Relaxed structures from a DFT study of CH3Cl adsorbed on Si-terminated tetragonal MoSi2(112)

They can include metastable forms and reference structures, such as a clean host or a free molecule. Learned potentials proposed many of the starting structures, and made any amorphous part.

A slab (CClH3Mo24Si60), relaxed in rev-vdW-DF2 with the first 48 atoms held:
89
Lattice="12.8556 0 0 -3.222 9.6417 0 0 0 25" pbc="T T F"
Si 3.178 3.18 6
Si 9.606 3.18 6
Si -0.039 6.394 6
Si 6.389 6.394 6
Si 3.172 9.608 6
Si 9.6 9.608 6
Si 5.609 2.397 6.673
Si 12.036 2.397 6.673
Si 2.392 5.611 6.673
Si 8.82 5.611 6.673
Si -0.825 8.825 6.673
Si 5.603 8.825 6.673
Mo 1.581 1.583 7.321
Mo 8.009 1.583 7.321
Mo 4.793 4.797 7.321
Mo 11.22 4.797 7.321
Mo 1.576 8.011 7.321
Mo 8.004 8.011 7.321
Si 3.982 0.769 7.968
Si 10.41 0.769 7.968
Si 0.765 3.983 7.968
Si 7.193 3.983 7.968
Si 3.977 7.197 7.968
Si 10.404 7.197 7.968
Si 3.196 3.199 8.641
Si 9.624 3.199 8.641
Si -0.02 6.413 8.641
Si 6.407 6.413 8.641
Si 3.191 9.627 8.641
Si 9.619 9.627 8.641
Mo 5.597 2.385 9.289
Mo 12.024 2.385 9.289
Mo 2.38 5.599 9.289
Mo 8.808 5.599 9.289
Mo -0.836 8.813 9.289
Mo 5.591 8.813 9.289
Si 1.57 1.571 9.937
Si 7.997 1.571 9.937
Si 4.781 4.785 9.937
Si 11.209 4.785 9.937
Si 1.564 7.999 9.937
Si 7.992 7.999 9.937
Si 4 0.787 10.609
Si 10.428 0.787 10.609
Si 0.784 4.001 10.609
Si 7.212 4.001 10.609
Si 3.995 7.215 10.609
Si 10.423 7.215 10.609
Mo 3.187 3.189 11.262
Mo 9.616 3.189 11.262
Mo -0.025 6.404 11.273
Mo 6.399 6.403 11.262
Mo 3.183 9.614 11.261
Mo 9.611 9.618 11.264
Si 5.611 2.405 11.849
Si 8.816 5.616 11.85
Si -0.832 8.841 11.824
Si 12.037 2.401 11.855
Si 2.393 5.612 11.853
Si 5.603 8.831 11.851
Si 1.589 1.571 12.737
Si 8.019 1.568 12.732
Si 4.805 4.784 12.728
Si 11.228 4.78 12.723
Si 1.599 7.998 12.713
Si 8.012 7.998 12.73
Mo 4.027 0.808 13.167
Mo 10.452 0.808 13.168
Mo 0.808 4.02 13.173
Mo 7.236 4.021 13.172
Mo -2.412 7.234 13.163
Mo 4.018 7.236 13.169
Si 3.224 3.15 13.854
Si 9.65 3.15 13.859
Si -0.005 6.345 13.872
Si 6.432 6.364 13.86
Si 3.217 9.575 13.86
Si 9.645 9.572 13.864
Si -0.612 2.3 14.339
Si 5.829 2.294 14.326
Si 2.614 5.511 14.333
Si 9.045 5.516 14.323
Si -0.57 8.691 14.276
Si 5.821 8.728 14.329
H 3.177 1.312 16.488
H 1.432 1.403 16.935
Cl -0.928 8.831 17.07
C 2.409 0.984 17.199
H 2.684 1.22 18.231

A slab (CClH3Mo24Si60), relaxed in rev-vdW-DF2 with the first 48 atoms held:
89
Lattice="12.8556 0 0 -3.222 9.6417 0 0 0 25" pbc="T T F"
Si 3.178 3.18 6
Si 9.606 3.18 6
Si -0.039 6.394 6
Si 6.389 6.394 6
Si 3.172 9.608 6
Si 9.6 9.608 6
Si 5.609 2.397 6.673
Si 12.036 2.397 6.673
Si 2.392 5.611 6.673
Si 8.82 5.611 6.673
Si -0.825 8.825 6.673
Si 5.603 8.825 6.673
Mo 1.581 1.583 7.321
Mo 8.009 1.583 7.321
Mo 4.793 4.797 7.321
Mo 11.22 4.797 7.321
Mo 1.576 8.011 7.321
Mo 8.004 8.011 7.321
Si 3.982 0.769 7.968
Si 10.41 0.769 7.968
Si 0.765 3.983 7.968
Si 7.193 3.983 7.968
Si 3.977 7.197 7.968
Si 10.404 7.197 7.968
Si 3.196 3.199 8.641
Si 9.624 3.199 8.641
Si -0.02 6.413 8.641
Si 6.407 6.413 8.641
Si 3.191 9.627 8.641
Si 9.619 9.627 8.641
Mo 5.597 2.385 9.289
Mo 12.024 2.385 9.289
Mo 2.38 5.599 9.289
Mo 8.808 5.599 9.289
Mo -0.836 8.813 9.289
Mo 5.591 8.813 9.289
Si 1.57 1.571 9.937
Si 7.997 1.571 9.937
Si 4.781 4.785 9.937
Si 11.209 4.785 9.937
Si 1.564 7.999 9.937
Si 7.992 7.999 9.937
Si 4 0.787 10.609
Si 10.428 0.787 10.609
Si 0.784 4.001 10.609
Si 7.212 4.001 10.609
Si 3.995 7.215 10.609
Si 10.423 7.215 10.609
Mo 3.189 3.19 11.262
Mo 9.615 3.189 11.262
Mo -0.029 6.403 11.262
Mo 6.402 6.404 11.268
Mo 3.183 9.617 11.267
Mo 9.611 9.615 11.26
Si 2.387 5.617 11.849
Si 5.601 8.837 11.824
Si 5.608 2.403 11.852
Si 12.039 2.405 11.851
Si 8.822 5.613 11.855
Si -0.825 8.83 11.852
Si 1.591 1.57 12.732
Si 8.018 1.572 12.733
Si 4.802 4.782 12.723
Si 11.229 4.783 12.731
Si 1.584 7.997 12.73
Si 8.024 7.999 12.72
Mo 4.025 0.808 13.168
Mo 10.454 0.807 13.167
Mo 0.807 4.021 13.171
Mo 7.236 4.021 13.171
Mo -2.411 7.236 13.17
Mo 4.017 7.234 13.165
Si 3.223 3.147 13.861
Si 9.648 3.148 13.859
Si 0.005 6.364 13.859
Si 6.424 6.355 13.863
Si 3.215 9.574 13.869
Si 9.649 9.583 13.852
Si -0.614 2.306 14.331
Si 5.825 2.298 14.33
Si 2.623 5.508 14.322
Si 9.036 5.512 14.338
Si -0.606 8.727 14.333
Si 5.829 8.712 14.28
H 8.234 7.988 16.637
H 11.091 0.109 16.756
Cl 5.94 8.412 17.11
C 7.707 8.764 17.204
H 7.986 8.749 18.261

A slab (CClH3Mo24Si60), relaxed in rev-vdW-DF2 with the first 48 atoms held:
89
Lattice="12.8556 0 0 -3.222 9.6417 0 0 0 25" pbc="T T F"
Si 3.178 3.18 6
Si 9.606 3.18 6
Si -0.039 6.394 6
Si 6.389 6.394 6
Si 3.172 9.608 6
Si 9.6 9.608 6
Si 5.609 2.397 6.673
Si 12.036 2.397 6.673
Si 2.392 5.611 6.673
Si 8.82 5.611 6.673
Si -0.825 8.825 6.673
Si 5.603 8.825 6.673
Mo 1.581 1.583 7.321
Mo 8.009 1.583 7.321
Mo 4.793 4.797 7.321
Mo 11.22 4.797 7.321
Mo 1.576 8.011 7.321
Mo 8.004 8.011 7.321
Si 3.982 0.769 7.968
Si 10.41 0.769 7.968
Si 0.765 3.983 7.968
Si 7.193 3.983 7.968
Si 3.977 7.197 7.968
Si 10.404 7.197 7.968
Si 3.196 3.199 8.641
Si 9.624 3.199 8.641
Si -0.02 6.413 8.641
Si 6.407 6.413 8.641
Si 3.191 9.627 8.641
Si 9.619 9.627 8.641
Mo 5.597 2.385 9.289
Mo 12.024 2.385 9.289
Mo 2.38 5.599 9.289
Mo 8.808 5.599 9.289
Mo -0.836 8.813 9.289
Mo 5.591 8.813 9.289
Si 1.57 1.571 9.937
Si 7.997 1.571 9.937
Si 4.781 4.785 9.937
Si 11.209 4.785 9.937
Si 1.564 7.999 9.937
Si 7.992 7.999 9.937
Si 4 0.787 10.609
Si 10.428 0.787 10.609
Si 0.784 4.001 10.609
Si 7.212 4.001 10.609
Si 3.995 7.215 10.609
Si 10.423 7.215 10.609
Mo 3.19 3.189 11.268
Mo 9.616 3.189 11.262
Mo -0.028 6.404 11.265
Mo 6.4 6.401 11.262
Mo 3.182 9.617 11.262
Mo 9.611 9.618 11.262
Si 12.033 2.402 11.85
Si 2.387 5.625 11.826
Si 5.606 8.833 11.847
Si 5.61 2.399 11.853
Si 8.819 5.617 11.851
Si -0.825 8.831 11.853
Si 1.589 1.567 12.726
Si 8.02 1.569 12.728
Si 4.815 4.786 12.715
Si 11.229 4.784 12.73
Si 1.585 7.998 12.733
Si 8.014 7.996 12.733
Mo 4.026 0.806 13.172
Mo 10.451 0.807 13.171
Mo 0.806 4.021 13.167
Mo 7.235 4.022 13.169
Mo -2.409 7.236 13.168
Mo 4.021 7.235 13.166
Si 3.221 3.136 13.854
Si 9.648 3.152 13.859
Si 0.005 6.358 13.867
Si 6.433 6.363 13.862
Si 3.216 9.57 13.86
Si 9.645 9.577 13.861
Si -0.604 2.3 14.323
Si 5.842 2.287 14.333
Si 2.645 5.482 14.285
Si 9.031 5.52 14.331
Si -0.602 8.719 14.334
Si 5.814 8.727 14.323
H 1.216 3.303 16.591
Cl 2.535 5.209 17.109
H 2.849 2.852 17.219
C 1.983 3.509 17.349
H 1.575 3.439 18.361

A slab (CClH3Mo24Si60), relaxed in rev-vdW-DF2 with the first 48 atoms held:
89
Lattice="12.8556 0 0 -3.222 9.6417 0 0 0 25" pbc="T T F"
Si 3.178 3.18 6
Si 9.606 3.18 6
Si -0.039 6.394 6
Si 6.389 6.394 6
Si 3.172 9.608 6
Si 9.6 9.608 6
Si 5.609 2.397 6.673
Si 12.036 2.397 6.673
Si 2.392 5.611 6.673
Si 8.82 5.611 6.673
Si -0.825 8.825 6.673
Si 5.603 8.825 6.673
Mo 1.581 1.583 7.321
Mo 8.009 1.583 7.321
Mo 4.793 4.797 7.321
Mo 11.22 4.797 7.321
Mo 1.576 8.011 7.321
Mo 8.004 8.011 7.321
Si 3.982 0.769 7.968
Si 10.41 0.769 7.968
Si 0.765 3.983 7.968
Si 7.193 3.983 7.968
Si 3.977 7.197 7.968
Si 10.404 7.197 7.968
Si 3.196 3.199 8.641
Si 9.624 3.199 8.641
Si -0.02 6.413 8.641
Si 6.407 6.413 8.641
Si 3.191 9.627 8.641
Si 9.619 9.627 8.641
Mo 5.597 2.385 9.289
Mo 12.024 2.385 9.289
Mo 2.38 5.599 9.289
Mo 8.808 5.599 9.289
Mo -0.836 8.813 9.289
Mo 5.591 8.813 9.289
Si 1.57 1.571 9.937
Si 7.997 1.571 9.937
Si 4.781 4.785 9.937
Si 11.209 4.785 9.937
Si 1.564 7.999 9.937
Si 7.992 7.999 9.937
Si 4 0.787 10.609
Si 10.428 0.787 10.609
Si 0.784 4.001 10.609
Si 7.212 4.001 10.609
Si 3.995 7.215 10.609
Si 10.423 7.215 10.609
Mo 3.188 3.189 11.262
Mo 9.615 3.189 11.262
Mo -0.028 6.403 11.262
Mo 6.402 6.404 11.273
Mo 3.183 9.618 11.264
Mo 9.61 9.614 11.261
Si 12.039 2.405 11.849
Si 2.388 5.616 11.85
Si 5.596 8.841 11.824
Si 5.609 2.402 11.855
Si 8.821 5.612 11.853
Si -0.825 8.831 11.851
Si 1.591 1.568 12.732
Si 8.017 1.571 12.737
Si 4.8 4.78 12.723
Si 11.233 4.784 12.728
Si 1.585 7.997 12.73
Si 8.027 7.998 12.712
Mo 4.025 0.808 13.168
Mo 10.455 0.808 13.167
Mo 0.808 4.021 13.171
Mo 7.236 4.02 13.173
Mo -2.41 7.236 13.169
Mo 4.016 7.234 13.163
Si 3.223 3.149 13.859
Si 9.652 3.149 13.854
Si 6.423 6.344 13.872
Si 0.004 6.363 13.86
Si 3.217 9.571 13.865
Si 9.645 9.575 13.861
Si -0.598 2.293 14.326
Si 5.819 2.298 14.339
Si 2.619 5.514 14.323
Si 9.043 5.51 14.333
Si -0.606 8.727 14.329
Si 5.86 8.69 14.276
H 9.62 1.31 16.462
H 7.896 1.418 16.985
Cl 5.516 8.837 17.073
C 8.879 0.988 17.205
H 9.202 1.215 18.224

A slab (CClH3Mo24Si60), relaxed in rev-vdW-DF2 with the first 48 atoms held:
89
Lattice="12.8556 0 0 -3.222 9.6417 0 0 0 25" pbc="T T F"
Si 3.178 3.18 6
Si 9.606 3.18 6
Si -0.039 6.394 6
Si 6.389 6.394 6
Si 3.172 9.608 6
Si 9.6 9.608 6
Si 5.609 2.397 6.673
Si 12.036 2.397 6.673
Si 2.392 5.611 6.673
Si 8.82 5.611 6.673
Si -0.825 8.825 6.673
Si 5.603 8.825 6.673
Mo 1.581 1.583 7.321
Mo 8.009 1.583 7.321
Mo 4.793 4.797 7.321
Mo 11.22 4.797 7.321
Mo 1.576 8.011 7.321
Mo 8.004 8.011 7.321
Si 3.982 0.769 7.968
Si 10.41 0.769 7.968
Si 0.765 3.983 7.968
Si 7.193 3.983 7.968
Si 3.977 7.197 7.968
Si 10.404 7.197 7.968
Si 3.196 3.199 8.641
Si 9.624 3.199 8.641
Si -0.02 6.413 8.641
Si 6.407 6.413 8.641
Si 3.191 9.627 8.641
Si 9.619 9.627 8.641
Mo 5.597 2.385 9.289
Mo 12.024 2.385 9.289
Mo 2.38 5.599 9.289
Mo 8.808 5.599 9.289
Mo -0.836 8.813 9.289
Mo 5.591 8.813 9.289
Si 1.57 1.571 9.937
Si 7.997 1.571 9.937
Si 4.781 4.785 9.937
Si 11.209 4.785 9.937
Si 1.564 7.999 9.937
Si 7.992 7.999 9.937
Si 4 0.787 10.609
Si 10.428 0.787 10.609
Si 0.784 4.001 10.609
Si 7.212 4.001 10.609
Si 3.995 7.215 10.609
Si 10.423 7.215 10.609
Mo 3.188 3.19 11.267
Mo 9.617 3.187 11.26
Mo -0.028 6.404 11.262
Mo 6.399 6.403 11.262
Mo 3.185 9.617 11.268
Mo 9.61 9.617 11.262
Si 5.606 2.409 11.824
Si -0.829 8.831 11.849
Si 12.036 2.403 11.852
Si 2.391 5.617 11.852
Si 8.822 5.619 11.851
Si 5.605 8.827 11.855
Si 1.589 1.57 12.73
Si 8.029 1.571 12.72
Si 4.802 4.786 12.733
Si 11.23 4.784 12.732
Si 1.585 7.996 12.723
Si 8.013 7.997 12.731
Mo 4.022 0.806 13.165
Mo 10.45 0.808 13.17
Mo 0.808 4.022 13.168
Mo 7.237 4.021 13.167
Mo -2.41 7.235 13.171
Mo 4.019 7.234 13.171
Si 3.22 3.146 13.868
Si 9.654 3.155 13.852
Si 0.006 6.361 13.861
Si 6.432 6.362 13.859
Si 3.208 9.569 13.863
Si 9.644 9.578 13.859
Si -0.601 2.299 14.333
Si 5.833 2.285 14.28
Si 2.608 5.512 14.33
Si 9.025 5.52 14.33
Si -0.594 8.722 14.322
Si 5.819 8.726 14.338
H 8.236 1.523 16.666
H 7.887 3.292 16.728
Cl 5.943 1.982 17.11
C 7.712 2.321 17.204
H 7.984 2.337 18.264
